Relaxed surfaces of NdBiO2Cl2 (P4/nmm)

Miller indices refer to the conventional cell with roughly a = 4.0 Å, c = 14.2 Å. A slab's termination, or an adsorbate's site, needn't be the most stable one. Unless it was free, the lattice is the bulk crystal's, which may come from another functional.

A (001) slab with H2O added as an adsorbate (Bi8Cl16H2Nd8O17), relaxed in r2SCAN+rVV10 with the first 24 atoms held:
51
Lattice="7.9251 0 0 0 7.9251 0 0 0 27.4904" pbc="T T F"
Cl 0.991 0.991 6.476
Cl 4.953 0.991 6.476
Cl 0.991 4.953 6.476
Cl 4.953 4.953 6.476
Bi 2.972 2.972 7.827
Bi 6.934 2.972 7.827
Bi 2.972 6.934 7.827
Bi 6.934 6.934 7.827
O 2.972 0.991 9.055
O 6.934 0.991 9.055
O 0.991 2.972 9.055
O 4.953 2.972 9.055
O 2.972 4.953 9.055
O 6.934 4.953 9.055
O 0.991 6.934 9.055
O 4.953 6.934 9.055
Nd 0.991 0.991 10.267
Nd 4.953 0.991 10.267
Nd 0.991 4.953 10.267
Nd 4.953 4.953 10.267
Cl 2.972 2.972 11.596
Cl 6.934 2.972 11.596
Cl 2.972 6.934 11.596
Cl 6.934 6.934 11.596
Cl 0.991 0.99 13.405
Cl 4.953 0.99 13.393
Cl 0.992 4.952 13.391
Cl 4.953 4.953 13.396
Nd 2.964 2.966 14.735
Nd 6.935 2.967 14.721
Nd 2.964 6.939 14.734
Nd 6.934 6.938 14.722
O 6.915 0.99 15.945
O 0.985 2.983 15.944
O 4.953 2.971 15.939
O 2.98 4.953 15.939
O 6.93 4.953 15.924
O 0.985 6.921 15.944
O 4.953 6.934 15.94
O 2.99 0.99 15.956
Bi 4.938 0.99 17.148
Bi 0.971 4.955 17.146
Bi 0.939 0.992 17.231
Bi 4.957 4.952 17.154
Cl 3.013 3.017 18.55
Cl 6.952 3 18.51
Cl 6.946 6.906 18.51
Cl 3.008 6.899 18.551
O 1.028 0.99 19.978
H 1.605 0.234 20.151
H 1.577 1.763 20.164
